Relaxed structures: PtTeS on MoO3

In the stack, the two sheets are strained by up to about 3% to share a cell.

The stack (Mo20O60Pt12S12Te12), relaxed in r2SCAN+rVV10:
116
Lattice="7.4239 0 0 3.7119 19.4309 0 0 0 25.8748" pbc="T T F"
O 0.928 3.755 7.026
O 4.64 3.755 7.026
O 4.639 7.647 7.027
O 8.351 7.647 7.027
O 4.638 11.529 7.022
O 8.35 11.529 7.022
O 4.64 15.417 7.025
O 8.352 15.417 7.025
O 4.639 19.299 7.024
O 8.351 19.299 7.024
Mo 0.928 3.611 8.691
Mo 4.64 3.611 8.691
Mo 4.639 7.498 8.692
Mo 8.351 7.498 8.692
Mo 4.64 11.385 8.687
Mo 8.352 11.385 8.687
Mo 4.639 15.271 8.69
Mo 8.351 15.271 8.69
Mo 4.64 19.156 8.689
Mo 8.352 19.156 8.689
O 0.929 1.866 8.918
O 4.641 1.866 8.918
O 4.641 5.753 8.917
O 8.353 5.753 8.917
O 4.64 9.641 8.917
O 8.352 9.641 8.917
O 4.64 13.526 8.917
O 8.352 13.526 8.917
O 4.641 17.411 8.918
O 8.353 17.411 8.918
O 2.785 3.88 9.216
O 6.497 3.88 9.216
O 2.783 7.766 9.217
O 6.495 7.766 9.217
O 2.786 11.653 9.214
O 6.497 11.653 9.214
O 6.495 15.54 9.215
O 10.207 15.54 9.215
O 6.497 19.424 9.213
O 10.209 19.424 9.213
O 0.93 0.006 11.071
O 4.642 0.006 11.071
O 0.929 3.891 11.071
O 4.641 3.891 11.071
O 4.638 7.776 11.071
O 8.35 7.776 11.071
O 4.644 11.664 11.059
O 8.356 11.664 11.059
O 4.637 15.552 11.07
O 8.349 15.552 11.07
O 2.785 2.02 11.362
O 6.497 2.02 11.362
O 2.785 5.903 11.374
O 6.497 5.903 11.374
O 2.784 9.787 11.367
O 6.496 9.787 11.367
O 2.785 13.679 11.368
O 6.497 13.679 11.368
O 6.497 17.567 11.371
O 10.209 17.567 11.371
Mo 2.787 0.277 11.594
Mo 6.499 0.277 11.594
Mo 2.785 4.158 11.598
Mo 6.497 4.158 11.598
Mo 2.781 8.043 11.598
Mo 6.493 8.043 11.598
Mo 2.789 11.932 11.58
Mo 6.501 11.932 11.58
Mo 6.492 15.822 11.595
Mo 10.204 15.822 11.595
O 2.813 11.771 13.244
O 6.524 11.771 13.244
O 2.799 0.144 13.261
O 6.511 0.144 13.261
O 2.785 4.004 13.264
O 6.497 4.004 13.264
O 2.771 7.896 13.265
O 6.483 7.896 13.265
O 6.473 15.677 13.262
O 10.185 15.677 13.262
S 4.024 2.319 16.187
S 7.736 2.319 16.187
S 2.161 5.566 16.194
S 5.872 5.566 16.194
S 4.03 8.809 16.204
S 7.742 8.809 16.204
S 5.862 12.047 16.228
S 9.574 12.047 16.228
S 4.031 15.274 16.215
S 7.743 15.274 16.215
S 5.872 18.504 16.208
S 9.584 18.504 16.208
Pt 0.308 0.169 17.419
Pt 4.02 0.169 17.419
Pt 2.165 3.408 17.409
Pt 5.876 3.408 17.409
Pt 4.022 6.649 17.416
Pt 7.734 6.649 17.416
Pt 2.167 9.887 17.429
Pt 5.879 9.887 17.429
Pt 4.016 13.127 17.441
Pt 7.728 13.127 17.441
Pt 5.882 16.361 17.431
Pt 9.594 16.361 17.431
Te 2.163 1.26 18.882
Te 5.875 1.26 18.882
Te 4.021 4.494 18.876
Te 7.733 4.494 18.876
Te 2.166 7.731 18.888
Te 5.878 7.731 18.888
Te 4.023 10.97 18.9
Te 7.735 10.97 18.9
Te 5.872 14.214 18.907
Te 9.584 14.214 18.907
Te 4.026 17.452 18.894
Te 7.738 17.452 18.894
